Relaxed structures from a DFT study of an adatom of Li on free-standing monolayer 2H-MoS2

They can include metastable forms and reference structures, such as a clean host or a free molecule. Learned potentials proposed many of the starting structures, and made any amorphous part.

A slab (LiMo36S72, charge +1), relaxed in r2SCAN+rVV10:
109
Lattice="19.0338 0 0 -9.5169 16.4837 0 0 0 19" pbc="T T F"
S 6.346 1.833 7.147
S 9.518 1.832 7.144
S 12.689 1.834 7.148
S 4.762 4.578 7.146
S 7.933 4.578 7.143
S 11.103 4.579 7.144
S 14.273 4.578 7.148
S -3.174 7.325 7.146
S 0 7.323 7.147
S 3.174 7.325 7.145
S 6.347 7.325 7.144
S 9.517 7.324 7.144
S 12.688 7.325 7.145
S -4.76 10.073 7.147
S -1.587 10.073 7.146
S 1.587 10.073 7.145
S 4.76 10.073 7.145
S 7.933 10.071 7.147
S 11.102 10.071 7.148
S -3.175 12.822 7.148
S 0 12.821 7.146
S 3.175 12.822 7.147
S -1.586 15.569 7.146
S 1.587 15.569 7.146
S 0.001 1.831 7.169
S 3.176 1.832 7.155
S 15.86 1.834 7.156
S -1.589 4.575 7.153
S 1.59 4.575 7.151
S -6.349 12.819 7.154
S 6.349 12.82 7.152
S 9.517 12.817 7.156
S -7.931 15.567 7.169
S -4.76 15.571 7.153
S 4.761 15.572 7.153
S 7.932 15.568 7.169
Mo 0 0 8.72
Mo 3.181 0.008 8.717
Mo 6.349 0.002 8.705
Mo 9.518 0.001 8.702
Mo 12.687 0.002 8.705
Mo 15.854 0.008 8.717
Mo 4.765 2.75 8.708
Mo 7.933 2.748 8.702
Mo 11.102 2.749 8.702
Mo 1.599 2.75 8.716
Mo 14.271 2.75 8.71
Mo 17.438 2.751 8.717
Mo 0.001 5.493 8.706
Mo 3.177 5.496 8.703
Mo 6.348 5.495 8.701
Mo 9.517 5.494 8.701
Mo 12.687 5.495 8.703
Mo 15.858 5.496 8.705
Mo -1.587 8.241 8.702
Mo 1.587 8.241 8.701
Mo 4.76 8.241 8.701
Mo 7.932 8.238 8.702
Mo 11.102 8.239 8.703
Mo 14.274 8.241 8.702
Mo -3.173 10.988 8.703
Mo 0 10.989 8.702
Mo 3.173 10.989 8.702
Mo 6.345 10.985 8.704
Mo 9.517 10.982 8.71
Mo 12.689 10.984 8.706
Mo -4.76 13.736 8.707
Mo -1.586 13.737 8.703
Mo 1.587 13.737 8.702
Mo 4.76 13.737 8.706
Mo 7.934 13.725 8.717
Mo 11.1 13.724 8.718
S 3.187 1.84 10.271
S 6.353 1.834 10.261
S 9.517 1.832 10.258
S 12.682 1.834 10.262
S 15.849 1.84 10.272
S 0.002 1.854 10.274
S -1.591 4.59 10.264
S 1.594 4.59 10.263
S 4.765 4.584 10.26
S 7.933 4.579 10.258
S 11.101 4.579 10.259
S 14.269 4.585 10.262
S -3.174 7.329 10.259
S 0.001 7.328 10.258
S 3.175 7.329 10.258
S 6.346 7.325 10.257
S 9.517 7.322 10.258
S 12.688 7.325 10.259
S -4.757 10.07 10.26
S -1.586 10.073 10.258
S 1.587 10.073 10.257
S 4.757 10.07 10.258
S 7.929 10.064 10.261
S 11.104 10.064 10.262
S -6.338 12.809 10.265
S -3.17 12.819 10.26
S 0.001 12.82 10.258
S 3.171 12.819 10.259
S 6.339 12.809 10.264
S 9.517 12.804 10.272
S -7.912 15.557 10.275
S -4.745 15.568 10.264
S -1.582 15.568 10.259
S 1.583 15.568 10.259
S 4.747 15.568 10.264
S 7.912 15.557 10.275
Li 0.002 0.001 11.857

A slab (LiMo36S72, charge +1), relaxed in r2SCAN+rVV10:
109
Lattice="19.0338 0 0 -9.5169 16.4837 0 0 0 19" pbc="T T F"
S 0.006 1.834 7.128
S 3.174 1.837 7.115
S 6.346 1.833 7.109
S 9.518 1.832 7.111
S 12.69 1.836 7.118
S 15.858 1.835 7.13
S -1.586 4.578 7.117
S 1.592 4.577 7.116
S 4.761 4.58 7.11
S 7.932 4.579 7.108
S 11.102 4.579 7.112
S 14.271 4.577 7.117
S -3.174 7.324 7.112
S 0.002 7.325 7.112
S 3.174 7.326 7.11
S 6.346 7.325 7.108
S 9.516 7.325 7.109
S 12.688 7.325 7.11
S -4.759 10.072 7.11
S -1.585 10.073 7.111
S 1.587 10.073 7.111
S 4.76 10.072 7.111
S 7.931 10.071 7.111
S 11.102 10.071 7.11
S -6.346 12.819 7.111
S -3.172 12.821 7.11
S 0.002 12.821 7.111
S 3.175 12.821 7.113
S 6.349 12.818 7.117
S 9.514 12.817 7.116
S -7.932 15.568 7.116
S -4.759 15.569 7.111
S -1.585 15.568 7.11
S 1.588 15.57 7.113
S 4.761 15.568 7.119
S 7.932 15.562 7.129
Mo 3.175 0.002 8.67
Mo 6.346 0.001 8.666
Mo 9.517 0.001 8.668
Mo 12.689 0.002 8.673
Mo 4.764 2.749 8.668
Mo 7.931 2.748 8.666
Mo 11.099 2.749 8.671
Mo -1.584 2.755 8.677
Mo 1.6 2.754 8.68
Mo 14.264 2.754 8.683
Mo 0.004 5.495 8.671
Mo 3.177 5.497 8.669
Mo 6.347 5.495 8.666
Mo 9.516 5.495 8.667
Mo 12.685 5.497 8.671
Mo 15.859 5.495 8.672
Mo -1.586 8.241 8.667
Mo 1.588 8.242 8.667
Mo 4.761 8.241 8.666
Mo 7.931 8.239 8.666
Mo 11.101 8.24 8.666
Mo 14.273 8.241 8.667
Mo -3.173 10.988 8.666
Mo 0.001 10.989 8.667
Mo 3.174 10.988 8.668
Mo 6.345 10.984 8.67
Mo 9.517 10.983 8.67
Mo 12.688 10.987 8.666
Mo -7.931 13.733 8.67
Mo -4.759 13.736 8.667
Mo -1.586 13.737 8.667
Mo 1.588 13.737 8.668
Mo 4.76 13.733 8.673
Mo 7.932 13.723 8.682
Mo -9.509 16.48 8.677
Mo 6.341 16.48 8.678
S 0.012 1.837 10.237
S 3.188 1.833 10.228
S 6.349 1.832 10.223
S 9.513 1.832 10.224
S 12.675 1.833 10.231
S 15.854 1.838 10.236
S -1.585 4.59 10.228
S 1.596 4.59 10.229
S 4.765 4.582 10.224
S 7.931 4.579 10.222
S 11.098 4.582 10.226
S 14.267 4.591 10.231
S -3.174 7.329 10.224
S 0.002 7.329 10.224
S 3.176 7.329 10.223
S 6.346 7.325 10.222
S 9.516 7.325 10.223
S 12.686 7.33 10.224
S -4.759 10.073 10.223
S -1.586 10.073 10.223
S 1.587 10.073 10.223
S 4.758 10.069 10.224
S 7.931 10.066 10.225
S 11.105 10.069 10.224
S -6.342 12.817 10.223
S -3.172 12.82 10.222
S 0 12.82 10.223
S 3.171 12.817 10.225
S 6.34 12.806 10.23
S 9.524 12.806 10.229
S -7.92 15.562 10.228
S -4.755 15.567 10.223
S -1.586 15.568 10.223
S 1.583 15.568 10.225
S 4.752 15.563 10.229
S 7.933 15.557 10.237
Li 17.443 0.911 11.892

A slab (LiMo36S72, net moment 1 μB), relaxed in r2SCAN+rVV10:
109
Lattice="19.0338 0 0 -9.5169 16.4837 0 0 0 19" pbc="T T F"
S 0.001 1.836 7.215
S 3.179 1.833 7.197
S 6.349 1.832 7.195
S 9.518 1.833 7.192
S 12.687 1.833 7.196
S 15.857 1.835 7.198
S -1.59 4.579 7.198
S 1.591 4.579 7.197
S 4.762 4.58 7.193
S 7.933 4.578 7.19
S 11.103 4.579 7.192
S 14.273 4.581 7.196
S -3.173 7.328 7.193
S -0.001 7.327 7.194
S 3.173 7.327 7.191
S 6.347 7.324 7.19
S 9.517 7.325 7.191
S 12.688 7.325 7.193
S -4.758 10.073 7.194
S -1.587 10.073 7.194
S 1.586 10.074 7.193
S 4.757 10.073 7.191
S 7.931 10.07 7.194
S 11.103 10.07 7.196
S -6.347 12.817 7.199
S -3.172 12.82 7.196
S 0 12.821 7.194
S 3.172 12.821 7.195
S 6.346 12.818 7.198
S 9.517 12.814 7.198
S -7.927 15.565 7.216
S -4.756 15.57 7.199
S -1.584 15.566 7.194
S 1.586 15.567 7.194
S 4.758 15.572 7.199
S 7.928 15.567 7.216
Mo 6.351 0 8.75
Mo 9.517 0.001 8.748
Mo 12.684 0 8.75
Mo 7.934 2.749 8.747
Mo 11.101 2.749 8.748
Mo -3.175 5.5 8.749
Mo 0 5.496 8.749
Mo 3.177 5.499 8.747
Mo 6.349 5.495 8.745
Mo 9.517 5.494 8.746
Mo 12.686 5.495 8.748
Mo -1.587 8.243 8.748
Mo 1.587 8.243 8.746
Mo 4.76 8.241 8.745
Mo 7.931 8.238 8.746
Mo 11.102 8.238 8.748
Mo 14.274 8.241 8.748
Mo -3.172 10.988 8.749
Mo 0 10.989 8.748
Mo 3.172 10.988 8.747
Mo 6.342 10.984 8.748
Mo -1.585 13.736 8.749
Mo 1.585 13.736 8.749
Mo 0.001 0.001 8.76
Mo 3.188 0.012 8.758
Mo 15.848 0.014 8.758
Mo 4.765 2.75 8.751
Mo 1.607 2.754 8.756
Mo 14.271 2.75 8.754
Mo 17.43 2.755 8.758
Mo -6.343 10.983 8.75
Mo 9.517 10.983 8.753
Mo -4.757 13.735 8.752
Mo 4.757 13.735 8.751
Mo 7.934 13.717 8.757
Mo 11.098 13.717 8.758
S 3.189 1.84 10.312
S 6.354 1.833 10.303
S 9.517 1.833 10.302
S 12.681 1.833 10.304
S 15.848 1.841 10.313
S 0.002 1.864 10.308
S -1.592 4.591 10.305
S 1.595 4.591 10.303
S 4.765 4.586 10.301
S 7.932 4.579 10.301
S 11.102 4.58 10.302
S 14.27 4.586 10.304
S -3.173 7.33 10.303
S 0.001 7.329 10.301
S 3.174 7.329 10.3
S 6.346 7.324 10.3
S 9.516 7.323 10.301
S 12.687 7.325 10.302
S -4.757 10.07 10.304
S -1.586 10.073 10.303
S 1.587 10.072 10.301
S 4.756 10.07 10.301
S 7.927 10.064 10.302
S 11.105 10.064 10.304
S -6.339 12.808 10.305
S -3.169 12.819 10.303
S 0.001 12.82 10.303
S 3.17 12.818 10.302
S 6.338 12.808 10.304
S 9.516 12.804 10.313
S -7.903 15.552 10.309
S -4.745 15.568 10.305
S -1.582 15.567 10.303
S 1.583 15.567 10.303
S 4.746 15.569 10.304
S 7.905 15.552 10.309
Li 0 0.002 11.81

A slab (LiMo36S72, net moment 1 μB), relaxed in r2SCAN+rVV10:
109
Lattice="19.0338 0 0 -9.5169 16.4837 0 0 0 19" pbc="T T F"
S 0.001 1.836 7.215
S 3.179 1.833 7.197
S 6.349 1.832 7.194
S 9.518 1.833 7.192
S 12.687 1.833 7.195
S 15.858 1.835 7.198
S -1.59 4.579 7.198
S 1.591 4.579 7.197
S 4.762 4.58 7.193
S 7.932 4.578 7.19
S 11.103 4.579 7.192
S 14.273 4.581 7.196
S -3.173 7.327 7.193
S 0 7.326 7.194
S 3.173 7.327 7.191
S 6.347 7.325 7.191
S 9.517 7.325 7.191
S 12.688 7.325 7.193
S -4.758 10.072 7.193
S -1.587 10.073 7.193
S 1.587 10.073 7.192
S 4.758 10.073 7.192
S 7.931 10.069 7.195
S 11.104 10.069 7.196
S -6.347 12.817 7.199
S -3.172 12.82 7.195
S 0 12.821 7.193
S 3.172 12.82 7.194
S 6.347 12.817 7.197
S 9.517 12.814 7.198
S -7.927 15.565 7.215
S -4.756 15.57 7.198
S -1.584 15.566 7.192
S 1.586 15.568 7.192
S 4.758 15.572 7.199
S 7.929 15.566 7.216
Mo 6.351 0 8.748
Mo 9.518 0.001 8.747
Mo 12.684 0 8.749
Mo 7.934 2.749 8.746
Mo 11.101 2.749 8.747
Mo -3.175 5.499 8.75
Mo 0 5.496 8.75
Mo 3.177 5.499 8.748
Mo 6.349 5.495 8.746
Mo 9.517 5.494 8.746
Mo 12.686 5.495 8.748
Mo -1.587 8.243 8.748
Mo 1.587 8.242 8.747
Mo 4.76 8.241 8.746
Mo 7.932 8.238 8.747
Mo 11.102 8.238 8.748
Mo 14.274 8.241 8.748
Mo -6.342 10.983 8.75
Mo -3.172 10.988 8.748
Mo 0 10.989 8.747
Mo 3.172 10.988 8.747
Mo 6.342 10.984 8.748
Mo -1.585 13.736 8.748
Mo 1.586 13.736 8.747
Mo 0.001 0.001 8.759
Mo 3.188 0.012 8.757
Mo 15.848 0.014 8.758
Mo 1.607 2.753 8.756
Mo 4.765 2.75 8.752
Mo 14.271 2.75 8.753
Mo 17.43 2.755 8.758
Mo 9.517 10.983 8.753
Mo -4.757 13.735 8.751
Mo 4.757 13.735 8.75
Mo 7.934 13.717 8.757
Mo 11.099 13.717 8.757
S 3.189 1.839 10.312
S 6.355 1.833 10.302
S 9.517 1.833 10.301
S 12.681 1.832 10.303
S 15.848 1.841 10.313
S 0.002 1.864 10.308
S -1.592 4.591 10.305
S 1.595 4.591 10.303
S 4.765 4.586 10.302
S 7.933 4.579 10.301
S 11.102 4.579 10.302
S 14.27 4.586 10.304
S -3.173 7.33 10.303
S 0 7.329 10.302
S 3.174 7.329 10.301
S 6.347 7.324 10.3
S 9.516 7.323 10.302
S 12.687 7.324 10.302
S -4.756 10.07 10.303
S -1.586 10.073 10.302
S 1.587 10.073 10.301
S 4.756 10.07 10.301
S 7.927 10.064 10.303
S 11.106 10.064 10.304
S -6.339 12.808 10.305
S -3.169 12.819 10.302
S 0.001 12.82 10.302
S 3.17 12.818 10.301
S 6.339 12.808 10.304
S 9.516 12.804 10.313
S -7.903 15.552 10.308
S -4.744 15.568 10.304
S -1.582 15.567 10.302
S 1.583 15.567 10.302
S 4.746 15.569 10.304
S 7.905 15.552 10.308
Li 0 0.001 11.81

A slab (LiMo36S72, net moment 1 μB), relaxed in r2SCAN+rVV10:
109
Lattice="19.0338 0 0 -9.5169 16.4837 0 0 0 19" pbc="T T F"
S 0.007 1.834 7.182
S 3.178 1.834 7.168
S 6.347 1.833 7.164
S 9.516 1.831 7.167
S 12.687 1.835 7.171
S 15.857 1.837 7.186
S -1.585 4.58 7.171
S 1.592 4.582 7.169
S 4.762 4.581 7.164
S 7.932 4.579 7.165
S 11.101 4.581 7.168
S 14.268 4.579 7.172
S -3.174 7.327 7.17
S 0 7.327 7.169
S 3.175 7.327 7.167
S 6.346 7.327 7.166
S 9.515 7.325 7.166
S 12.688 7.327 7.167
S -4.759 10.072 7.168
S -1.585 10.073 7.169
S 1.586 10.074 7.169
S 4.757 10.072 7.169
S 7.931 10.07 7.168
S 11.103 10.071 7.167
S -6.344 12.818 7.168
S -3.171 12.82 7.168
S 0 12.819 7.169
S 3.173 12.819 7.17
S 6.346 12.815 7.171
S 9.514 12.813 7.171
S -7.929 15.566 7.169
S -4.757 15.566 7.166
S -1.584 15.566 7.167
S 1.586 15.569 7.169
S 4.758 15.566 7.175
S 7.934 15.559 7.184
Mo 3.177 -0.002 8.721
Mo 6.347 0 8.719
Mo 9.516 -0.001 8.722
Mo 12.685 0.003 8.725
Mo 7.932 2.749 8.719
Mo 11.098 2.749 8.724
Mo -1.582 2.759 8.728
Mo 1.604 2.757 8.728
Mo 4.765 2.75 8.72
Mo 14.258 2.756 8.733
Mo 0.002 5.498 8.724
Mo 3.179 5.498 8.721
Mo 6.347 5.495 8.72
Mo 9.515 5.495 8.721
Mo 12.684 5.499 8.724
Mo 15.858 5.496 8.725
Mo -1.585 8.242 8.723
Mo 1.588 8.242 8.722
Mo 4.76 8.241 8.721
Mo 7.931 8.239 8.722
Mo 11.101 8.24 8.722
Mo 14.273 8.242 8.723
Mo -3.172 10.988 8.723
Mo 0 10.989 8.724
Mo 3.171 10.988 8.724
Mo 6.345 10.983 8.725
Mo 9.518 10.982 8.724
Mo 12.689 10.986 8.722
Mo -7.93 13.732 8.723
Mo -4.757 13.736 8.721
Mo -1.586 13.736 8.722
Mo 1.586 13.736 8.724
Mo 4.759 13.73 8.726
Mo 7.93 13.716 8.732
Mo -9.504 16.479 8.727
Mo 6.338 16.477 8.728
S 0.02 1.84 10.281
S 3.191 1.832 10.275
S 6.349 1.833 10.273
S 9.511 1.831 10.275
S 12.674 1.833 10.281
S 15.847 1.844 10.279
S -1.584 4.59 10.279
S 1.597 4.592 10.277
S 4.764 4.581 10.275
S 7.931 4.579 10.274
S 11.097 4.582 10.277
S 14.265 4.591 10.28
S -3.174 7.33 10.277
S 0.001 7.329 10.277
S 3.176 7.328 10.275
S 6.346 7.325 10.275
S 9.515 7.324 10.276
S 12.687 7.329 10.277
S -4.759 10.073 10.277
S -1.586 10.073 10.277
S 1.586 10.073 10.277
S 4.756 10.068 10.277
S 7.932 10.066 10.278
S 11.105 10.069 10.277
S -6.341 12.817 10.275
S -3.172 12.821 10.276
S -0.001 12.82 10.277
S 3.171 12.817 10.278
S 6.339 12.806 10.282
S 9.523 12.805 10.278
S 7.936 15.548 10.281
S -7.918 15.562 10.278
S -4.755 15.567 10.274
S -1.586 15.568 10.275
S 1.582 15.569 10.277
S 4.749 15.562 10.277
Li 17.444 0.918 11.836

A slab (LiMo36S72, charge +1), relaxed in HSE06:
109
Lattice="18.902 0 0 -9.451 16.3696 0 0 0 19" pbc="T T F"
S 0.001 1.817 7.196
S 3.153 1.82 7.18
S 6.301 1.821 7.169
S 9.452 1.82 7.164
S 12.602 1.821 7.169
S 15.75 1.82 7.181
S -1.577 4.542 7.176
S 1.579 4.542 7.176
S 4.728 4.546 7.169
S 7.877 4.547 7.163
S 11.026 4.547 7.164
S 14.175 4.546 7.169
S -3.151 7.274 7.165
S 0 7.271 7.167
S 3.152 7.274 7.165
S 6.303 7.274 7.164
S 9.451 7.275 7.163
S 12.6 7.275 7.164
S -4.727 10.003 7.165
S -1.576 10.003 7.163
S 1.577 10.003 7.163
S 4.728 10.003 7.165
S 7.878 10.003 7.169
S 11.025 10.003 7.169
S -6.305 12.732 7.176
S -3.154 12.734 7.167
S 0.001 12.733 7.163
S 3.155 12.734 7.167
S 6.307 12.732 7.176
S 9.452 12.729 7.181
S -7.876 15.461 7.196
S -4.728 15.465 7.176
S -1.575 15.462 7.165
S 1.577 15.462 7.165
S 4.729 15.465 7.176
S 7.877 15.461 7.196
Mo 0 0 8.74
Mo 3.16 0.008 8.734
Mo 6.305 0.002 8.718
Mo 9.452 0.001 8.712
Mo 12.598 0.002 8.718
Mo 15.743 0.008 8.734
Mo 1.588 2.732 8.734
Mo 4.731 2.732 8.724
Mo 7.878 2.73 8.714
Mo 11.025 2.73 8.714
Mo 14.172 2.732 8.724
Mo 17.316 2.732 8.734
Mo -3.153 5.459 8.718
Mo 0.001 5.455 8.72
Mo 3.155 5.459 8.718
Mo 6.304 5.457 8.714
Mo 9.452 5.456 8.712
Mo 12.599 5.457 8.714
Mo -4.726 8.184 8.712
Mo -1.575 8.184 8.712
Mo 1.576 8.184 8.712
Mo 4.727 8.184 8.712
Mo 7.877 8.182 8.714
Mo 11.026 8.182 8.714
Mo -3.151 10.913 8.712
Mo 0 10.913 8.71
Mo 3.152 10.913 8.712
Mo 6.301 10.909 8.718
Mo 9.451 10.907 8.724
Mo 12.602 10.909 8.718
Mo -4.726 13.642 8.721
Mo -1.575 13.642 8.712
Mo 1.576 13.642 8.712
Mo 4.727 13.642 8.721
Mo 7.879 13.629 8.734
Mo 11.024 13.629 8.734
S 0.001 1.844 10.283
S 3.167 1.829 10.28
S 6.311 1.821 10.266
S 9.452 1.82 10.262
S 12.592 1.822 10.266
S 15.736 1.829 10.28
S 7.879 4.548 10.261
S 11.024 4.548 10.261
S -1.582 4.561 10.271
S 1.583 4.561 10.271
S 4.733 4.554 10.266
S 14.17 4.555 10.266
S -3.152 7.28 10.262
S 0.001 7.279 10.262
S 3.153 7.28 10.262
S 6.302 7.275 10.262
S 9.451 7.272 10.262
S 12.601 7.275 10.262
S -4.722 10 10.262
S -1.574 10.004 10.259
S 1.575 10.004 10.259
S 4.723 10 10.262
S 7.873 9.994 10.267
S 11.029 9.994 10.267
S -6.292 12.719 10.271
S -3.146 12.73 10.262
S 0.001 12.731 10.259
S 3.147 12.73 10.262
S 6.293 12.719 10.271
S 9.452 12.713 10.28
S -7.853 15.447 10.283
S 7.854 15.447 10.283
S -4.709 15.459 10.271
S -1.57 15.459 10.262
S 1.571 15.459 10.262
S 4.711 15.459 10.271
Li 0 0.001 11.837

A slab (LiMo36S72, charge +1), relaxed in HSE06:
109
Lattice="18.902 0 0 -9.451 16.3696 0 0 0 19" pbc="T T F"
S 3.149 1.824 7.141
S 6.3 1.822 7.129
S 9.452 1.822 7.129
S 12.603 1.824 7.141
S -1.575 4.543 7.142
S 1.579 4.543 7.141
S 4.727 4.548 7.132
S 7.876 4.548 7.127
S 11.026 4.548 7.131
S 14.173 4.543 7.141
S -3.152 7.271 7.13
S 0.002 7.271 7.13
S 3.153 7.274 7.129
S 6.302 7.275 7.127
S 9.45 7.275 7.127
S 12.6 7.274 7.128
S -4.728 10.003 7.125
S -1.575 10.002 7.123
S 1.578 10.002 7.125
S 4.728 10.003 7.128
S 7.876 10.003 7.131
S 11.024 10.003 7.128
S -6.305 12.733 7.13
S -3.152 12.733 7.123
S 0.002 12.733 7.123
S 3.155 12.733 7.13
S 6.306 12.731 7.14
S 9.446 12.731 7.141
S -7.879 15.462 7.142
S -4.728 15.464 7.131
S -1.575 15.463 7.125
S 1.579 15.464 7.13
S 4.73 15.462 7.142
S 0.004 1.822 7.159
S 15.748 1.822 7.158
S 7.876 15.455 7.158
Mo 3.153 0.002 8.687
Mo 6.302 0.002 8.676
Mo 9.45 0.002 8.675
Mo 12.6 0.002 8.686
Mo -1.575 2.736 8.698
Mo 1.587 2.735 8.701
Mo 4.73 2.73 8.683
Mo 7.876 2.73 8.676
Mo 11.022 2.73 8.682
Mo 14.165 2.735 8.7
Mo -3.153 5.458 8.686
Mo 0.003 5.458 8.686
Mo 3.155 5.46 8.683
Mo 6.303 5.458 8.677
Mo 9.45 5.458 8.677
Mo 12.598 5.46 8.682
Mo -4.727 8.185 8.675
Mo -1.575 8.184 8.675
Mo 1.577 8.185 8.675
Mo 4.727 8.184 8.676
Mo 7.876 8.183 8.677
Mo 11.025 8.184 8.676
Mo -6.301 10.912 8.675
Mo -3.151 10.913 8.671
Mo 0.001 10.913 8.67
Mo 3.151 10.912 8.675
Mo 6.3 10.908 8.682
Mo 9.452 10.908 8.682
Mo -7.876 13.639 8.686
Mo -4.726 13.642 8.675
Mo -1.575 13.642 8.671
Mo 1.576 13.642 8.675
Mo 4.726 13.638 8.686
Mo 7.876 13.628 8.7
Mo -9.444 16.366 8.698
Mo 6.295 16.366 8.697
S 0.011 1.826 10.249
S 3.169 1.82 10.237
S 6.307 1.818 10.226
S 9.445 1.818 10.226
S 12.583 1.82 10.237
S 15.741 1.826 10.248
S 7.876 4.548 10.225
S -1.575 4.563 10.237
S 1.585 4.563 10.237
S 4.733 4.551 10.23
S 11.02 4.551 10.229
S 14.167 4.562 10.236
S -3.152 7.283 10.226
S 0.002 7.283 10.226
S 3.153 7.281 10.226
S 6.302 7.275 10.225
S 9.451 7.275 10.225
S 12.599 7.281 10.226
S -4.724 10.005 10.221
S -1.575 10.006 10.219
S 1.574 10.005 10.221
S 4.722 9.999 10.225
S 7.876 9.996 10.229
S 11.03 9.999 10.226
S -6.295 12.727 10.226
S -3.148 12.731 10.219
S -0.001 12.731 10.219
S 3.145 12.727 10.226
S 6.292 12.716 10.236
S 9.459 12.716 10.236
S 7.876 15.447 10.247
S -7.863 15.453 10.237
S -4.718 15.458 10.226
S -1.575 15.458 10.221
S 1.569 15.458 10.226
S 4.714 15.453 10.236
Li 17.319 0.888 11.877

A slab (LiMo36S72, net moment 1 μB), relaxed in HSE06:
109
Lattice="18.902 0 0 -9.451 16.3696 0 0 0 19" pbc="T T F"
S 0 1.824 7.246
S 3.156 1.822 7.224
S 6.304 1.82 7.216
S 9.451 1.821 7.21
S 12.599 1.82 7.216
S 15.747 1.822 7.224
S -1.579 4.546 7.222
S 1.58 4.547 7.222
S 4.728 4.549 7.216
S 7.877 4.548 7.21
S 11.026 4.548 7.21
S 14.175 4.549 7.216
S -3.15 7.277 7.21
S 0 7.275 7.213
S 3.151 7.277 7.21
S 6.303 7.275 7.21
S 9.451 7.275 7.21
S 12.6 7.275 7.21
S -4.724 10.003 7.21
S -1.575 10.004 7.208
S 1.576 10.004 7.208
S 4.725 10.003 7.21
S 7.876 10.001 7.216
S 11.027 10.001 7.216
S -6.303 12.729 7.222
S -3.15 12.732 7.213
S 0 12.733 7.208
S 3.151 12.732 7.213
S 6.304 12.729 7.221
S 9.451 12.726 7.224
S -7.871 15.458 7.246
S -4.724 15.465 7.221
S -1.574 15.46 7.21
S 1.575 15.46 7.21
S 4.724 15.465 7.222
S 7.872 15.458 7.246
Mo 0 0 8.782
Mo 3.171 0.016 8.776
Mo 6.309 -0.001 8.762
Mo 9.451 0.001 8.757
Mo 12.594 -0.001 8.761
Mo 15.732 0.016 8.776
Mo 1.599 2.738 8.776
Mo 4.732 2.732 8.768
Mo 7.88 2.731 8.758
Mo 11.023 2.731 8.758
Mo 14.171 2.732 8.768
Mo 17.304 2.738 8.776
Mo -3.153 5.464 8.762
Mo 0 5.46 8.764
Mo 3.154 5.464 8.762
Mo 6.305 5.458 8.758
Mo 9.451 5.457 8.756
Mo 12.598 5.458 8.758
Mo -4.726 8.185 8.757
Mo -1.575 8.187 8.756
Mo 1.576 8.187 8.756
Mo 4.727 8.185 8.757
Mo 7.877 8.181 8.758
Mo 11.026 8.181 8.758
Mo -6.295 10.907 8.762
Mo -3.148 10.912 8.756
Mo 0 10.913 8.754
Mo 3.149 10.912 8.756
Mo 6.296 10.907 8.762
Mo 9.451 10.906 8.768
Mo -4.722 13.64 8.764
Mo -1.573 13.641 8.756
Mo 1.573 13.641 8.756
Mo 4.723 13.64 8.764
Mo 7.88 13.617 8.776
Mo 11.023 13.617 8.776
S 3.17 1.83 10.322
S 6.313 1.82 10.307
S 9.451 1.82 10.304
S 12.59 1.82 10.307
S 15.733 1.83 10.322
S 0 1.855 10.318
S 7.878 4.549 10.304
S 11.024 4.549 10.304
S -1.584 4.564 10.311
S 1.584 4.564 10.311
S 4.733 4.557 10.307
S 14.17 4.557 10.307
S -3.151 7.282 10.305
S 0 7.283 10.304
S 3.151 7.282 10.305
S 6.302 7.275 10.304
S 9.451 7.273 10.304
S 12.601 7.275 10.304
S -4.72 10 10.305
S -1.574 10.005 10.302
S 1.574 10.005 10.302
S 4.72 10 10.305
S 7.871 9.993 10.307
S 11.032 9.993 10.307
S -6.291 12.716 10.311
S -3.143 12.728 10.304
S 0 12.731 10.302
S 3.144 12.728 10.304
S 6.291 12.716 10.311
S 9.451 12.71 10.322
S -7.844 15.442 10.318
S 7.845 15.442 10.318
S -4.707 15.46 10.311
S -1.569 15.458 10.305
S 1.57 15.458 10.305
S 4.707 15.46 10.311
Li 0 0.001 11.792
